Relaxed surfaces of Ba2MgTeS2 (Pnma)

Miller indices refer to the conventional cell with roughly a = 9.1 Å, b = 4.5 Å, c = 17.7 Å. A slab's termination, or an adsorbate's site, needn't be the most stable one. Unless it was free, the lattice is the bulk crystal's, which may come from another functional.

A (001) slab (8 Ba, 4 Mg, 8 S and 4 Te atoms), relaxed in r2SCAN with the first 10 atoms held:
24
Lattice="4.5817 0 0 0 9.1433 0 0 0 32.25" pbc="T T F"
Ba 3.436 1.965 12.245
Ba 1.145 7.178 13.778
S 1.145 1.138 14.328
Te 3.436 4.668 14.722
Mg 1.145 3.298 15.45
Ba 3.436 0.715 16.8
S 1.145 7.483 17.084
S 1.145 2.911 17.839
Ba 3.436 5.286 18.123
Mg 1.145 7.869 19.474
Ba 1.145 3.768 8.154
S 3.436 6.129 8.214
S 3.436 1.638 8.832
Ba 1.145 8.453 9.139
Mg 3.436 5.849 10.595
Te 1.145 4.483 11.404
S 3.436 8.02 11.668
Te 3.436 0.049 20.286
S 1.145 5.702 20.542
Ba 1.145 2.626 21.085
Ba 3.436 6.389 22.636
S 3.436 3.328 22.991
Mg 3.436 1.118 23.812
Te 1.145 8.76 24.123

A (101) slab (16 Ba, 8 Mg, 16 S and 8 Te atoms), relaxed in r2SCAN:
48
Lattice="4.5817 0 0 0 20.0115 0 0 0 32.1048" pbc="T T F"
Mg 1.145 10.778 8.222
Te 3.436 12.306 8.503
Te 1.145 2.161 8.557
S 1.145 8.559 8.94
Ba 1.145 18.873 9.941
Ba 1.145 5.599 9.961
Mg 3.436 2.177 10.076
S 3.436 16.58 10.374
Ba 1.145 14.35 10.547
Ba 3.436 9.487 10.922
S 3.436 4.196 11.528
S 3.436 0.251 11.638
S 1.145 11.481 12.337
S 1.145 7.464 12.477
Ba 1.145 2.186 13.055
Ba 3.436 17.362 13.424
S 1.145 15.153 13.613
Mg 1.145 9.519 13.779
Ba 3.436 6.051 14.127
Ba 3.436 12.785 14.331
Te 1.145 19.418 15.15
S 3.436 2.979 15.3
Te 3.436 9.489 15.323
Mg 3.436 0.681 16.047
Mg 1.145 15.153 16.058
Te 1.145 6.345 16.782
S 1.145 12.855 16.805
Te 3.436 16.428 16.955
Ba 1.145 3.049 17.774
Ba 1.145 9.783 17.978
Mg 3.436 6.315 18.326
S 3.436 0.681 18.492
Ba 1.145 18.484 18.681
Ba 3.436 13.648 19.05
S 3.436 8.37 19.627
S 3.436 4.353 19.767
S 1.145 15.583 20.466
S 1.145 11.638 20.577
Ba 1.145 6.347 21.183
Ba 3.436 1.484 21.558
S 1.145 19.265 21.73
Mg 1.145 13.657 22.029
Ba 3.436 10.235 22.144
Ba 3.436 16.972 22.164
S 3.436 7.275 23.165
Te 3.436 13.673 23.548
Te 1.145 3.528 23.602
Mg 3.436 5.056 23.883

A (210) slab (32 Ba, 16 Mg, 32 S and 16 Te atoms), relaxed in r2SCAN:
96
Lattice="12.9447 0 0 0 17.8006 0 0 0 28.5591" pbc="T T F"
Mg 4.691 11.579 8.203
S 11.401 12.778 8.207
S 4.928 13.923 8.207
Mg 11.164 15.122 8.203
Te 2.26 10.488 8.295
Te 8.732 16.213 8.295
Ba 8.161 12.806 8.407
Ba 1.688 13.895 8.407
Ba 11.912 9.464 8.626
Ba 5.439 17.237 8.626
S 6.356 10.439 9.408
S 12.828 16.262 9.408
S 3.186 1.271 9.527
S 9.659 7.63 9.527
Te 7.421 1.802 10.135
Te 0.949 7.099 10.135
Ba 10.79 0.808 10.399
Ba 4.318 8.092 10.399
Mg 4.83 2.551 10.765
Ba 1.423 3.782 10.824
S 11.031 3.947 10.812
S 4.558 4.953 10.812
Ba 7.895 5.118 10.824
Mg 11.302 6.349 10.765
Mg 1.753 11.181 11.059
Mg 8.226 15.52 11.059
S 8.444 13.104 11.393
S 1.971 13.596 11.393
Ba 5.136 12.722 11.531
Ba 11.608 13.979 11.531
Ba 8.638 9.629 11.634
Ba 2.166 17.072 11.634
Te 12.081 10.589 11.792
Te 5.608 16.112 11.792
S 3.294 10.153 12.603
S 9.766 16.548 12.603
S 12.93 1.247 12.699
S 6.458 7.653 12.699
Te 4.153 1.765 13.503
Te 10.625 7.136 13.503
Ba 7.503 0.827 13.584
Ba 1.03 8.074 13.584
S 7.751 4.132 13.897
S 1.279 4.769 13.897
Ba 11.065 3.73 13.955
Ba 4.593 5.17 13.955
Mg 1.562 2.358 14.169
Mg 8.035 6.543 14.169
Mg 11.368 11.258 14.39
Mg 4.896 15.443 14.39
Ba 1.866 12.63 14.604
Ba 8.338 14.071 14.604
S 5.179 13.032 14.662
S 11.652 13.669 14.662
Ba 5.428 9.727 14.975
Ba 11.9 16.974 14.975
Te 8.778 10.665 15.056
Te 2.305 16.036 15.056
S 0.001 10.147 15.86
S 6.473 16.554 15.86
S 9.637 1.253 15.956
S 3.164 7.648 15.956
Te 0.85 1.689 16.767
Te 7.322 7.211 16.767
Ba 4.292 0.728 16.925
Ba 10.765 8.172 16.925
Ba 7.795 3.822 17.028
Ba 1.322 5.078 17.028
S 4.487 4.204 17.166
S 10.959 4.696 17.166
Mg 11.177 2.28 17.501
Mg 4.705 6.62 17.501
Ba 11.508 12.682 17.735
S 1.9 12.847 17.747
S 8.372 13.854 17.747
Ba 5.036 14.019 17.735
Mg 8.101 11.451 17.794
Mg 1.628 15.249 17.794
Ba 2.14 9.708 18.16
Ba 8.612 16.993 18.16
Te 5.509 10.702 18.424
Te 11.981 15.999 18.424
S 9.744 10.171 19.032
S 3.272 16.53 19.032
S 6.575 1.539 19.152
S 0.102 7.362 19.152
Ba 1.019 0.564 19.933
Ba 7.491 8.336 19.933
Ba 4.77 3.906 20.152
Ba 11.242 4.995 20.152
Te 10.671 1.587 20.264
Te 4.198 7.313 20.264
Mg 8.239 2.679 20.356
S 1.53 3.877 20.352
S 8.002 5.023 20.352
Mg 1.767 6.222 20.356

A (112) slab (24 Ba, 12 Mg, 24 S and 12 Te atoms), relaxed in r2SCAN:
72
Lattice="10.227 0 0 4.1051 19.5953 0 0 0 27.7876" pbc="T T F"
S 11.95 16.155 8.139
Ba 9.129 15.507 8.924
Mg 11.824 18.315 8.927
Ba 9.831 2.588 9.099
Mg 5.752 13.893 9.183
S 7.719 12.557 9.278
Te 6.513 3.272 9.633
Ba 3.165 5.22 9.647
Te 3.463 12.575 9.686
Ba 5.99 10.107 10.052
S 13.638 19.328 10.085
Te 2.762 8.555 10.168
S 6.119 15.966 10.188
Te 9.5 18.674 10.293
S 2.362 2.32 10.391
Ba 10.478 11.389 10.434
S 10.332 5.235 10.46
Ba 13.214 15.848 10.972
S 8.623 8.847 11.117
Mg 10.645 7.492 11.265
Ba 6.268 18.983 11.438
Mg 4.526 2.7 11.487
S 10.192 14.51 11.632
Ba 7.471 5.704 11.869
Mg 9.868 16.855 12.404
Ba 7.88 0.686 12.539
S 4.206 5.038 12.473
Mg 3.685 12.193 12.475
Ba 7.079 13.851 12.483
S 5.643 10.818 12.998
Ba 1.196 3.666 13.112
Ba 3.852 8.176 13.588
Te 11.707 10.931 13.645
Te 4.641 1.063 13.726
S 4.03 14.276 13.702
S 11.818 17.368 13.759
S 0.462 0.515 14.028
S 8.249 3.606 14.086
Te 10.799 6.952 14.143
Te 7.638 16.82 14.061
Ba 8.428 9.707 14.2
Ba 11.084 14.217 14.675
S 6.636 7.065 14.79
Ba 4.4 17.197 15.249
Ba 5.201 4.032 15.304
Mg 8.595 5.69 15.313
S 8.074 12.845 15.315
Mg 2.411 1.028 15.384
Ba 4.809 12.179 15.919
S 2.088 3.373 16.155
Mg 7.753 15.183 16.3
Ba 10.117 18.495 16.349
Mg 11.862 10.391 16.522
S 3.657 9.036 16.67
Ba 9.292 2.034 16.816
S 12.175 12.648 17.327
Ba 1.802 6.494 17.354
S 9.917 15.563 17.396
Te 6.885 18.804 17.494
S 6.161 1.917 17.6
Te 9.517 9.327 17.619
Ba 6.29 7.776 17.736
S 12.973 18.15 17.703
Te 8.817 5.307 18.102
Ba 9.114 12.663 18.141
Te 5.767 14.61 18.155
S 4.56 5.326 18.51
Mg 6.528 3.99 18.605
Ba 12.676 15.295 18.688
Ba 3.151 2.375 18.864
Mg 4.561 19.163 18.861
S 10.557 1.728 19.649
